Relaxed crystal structures

Sc3Cu2Ag (P4/mmm), relaxed in r2SCAN+rVV10:
{"group": "P4/mmm", "cell": {"a": 3.26, "c": 10.002}, "sites": [["Sc", "1a", 0, 0, 0], ["Sc", "2g", 0, 0, 0.3177], ["Cu", "2h", 0.5, 0.5, 0.1599], ["Ag", "1d", 0.5, 0.5, 0.5]]}

Ca3CuAg (P21/m), relaxed in r2SCAN+rVV10:
{"group": "P2_1/m", "cell": {"a": 8.047, "b": 4.226, "c": 8.548, "beta": 109.28}, "sites": [["Ca", "2e", 0.0797, 0.25, 0.2316], ["Ca", "2e", 0.3095, 0.25, 0.9248], ["Ca", "2e", 0.6496, 0.25, 0.4124], ["Cu", "2e", 0.0497, 0.25, 0.5694], ["Ag", "2e", 0.6433, 0.25, 0.8]]}

Ca3CuAg (Pmc21), relaxed in r2SCAN+rVV10:
{"group": "Pmc2_1", "cell": {"a": 4.314, "b": 7.912, "c": 7.925}, "sites": [["Ca", "2a", 0, 0.7547, 0], ["Ca", "2b", 0.5, 0.9219, 0.6666], ["Ca", "2b", 0.5, 0.5898, 0.3329], ["Cu", "2a", 0, 0.1289, 0.8791], ["Ag", "2a", 0, 0.368, 0.1185]]}

Ca3CuAg (P21/m), relaxed in r2SCAN:
{"group": "P2_1/m", "cell": {"a": 8.096, "b": 4.24, "c": 8.603, "beta": 109.14}, "sites": [["Ca", "2e", 0.0808, 0.25, 0.2332], ["Ca", "2e", 0.3092, 0.25, 0.9256], ["Ca", "2e", 0.6503, 0.25, 0.412], ["Cu", "2e", 0.0494, 0.25, 0.5693], ["Ag", "2e", 0.6415, 0.25, 0.7989]]}

ZrCu4Ag (F-43m), relaxed in r2SCAN+rVV10:
{"group": "F-43m", "cell": {"a": 6.906}, "sites": [["Zr", "4a", 0, 0, 0], ["Cu", "16e", 0.6245, 0.6245, 0.6245], ["Ag", "4c", 0.25, 0.25, 0.25]]}

ErCu4Ag (F-43m), relaxed in r2SCAN+rVV10:
{"group": "F-43m", "cell": {"a": 7.005}, "sites": [["Er", "4a", 0, 0, 0], ["Cu", "16e", 0.6242, 0.6242, 0.6242], ["Ag", "4c", 0.25, 0.25, 0.25]]}

Li4CuAgGe2 (R-3m), relaxed in r2SCAN+rVV10:
{"group": "R-3m", "cell": {"a": 4.299, "c": 42.07}, "sites": [["Li", "6c", 0, 0, 0.0946], ["Li", "6c", 0, 0, 0.1575], ["Li", "6c", 0, 0, 0.3468], ["Li", "6c", 0, 0, 0.4063], ["Cu", "6c", 0, 0, 0.0353], ["Ag", "6c", 0, 0, 0.2203], ["Ge", "6c", 0, 0, 0.2855], ["Ge", "6c", 0, 0, 0.4701]]}

Li4CuAgGe2 (I-42d), relaxed in r2SCAN+rVV10:
{"group": "I-42d", "cell": {"a": 6.065, "c": 12.017}, "sites": [["Cu", "4a", 0, 0, 0], ["Ag", "4b", 0, 0, 0.5], ["Ge", "8d", 0.2245, 0.25, 0.125], ["Li", "8d", 0.7677, 0.25, 0.125], ["Li", "8c", 0, 0, 0.2598]]}
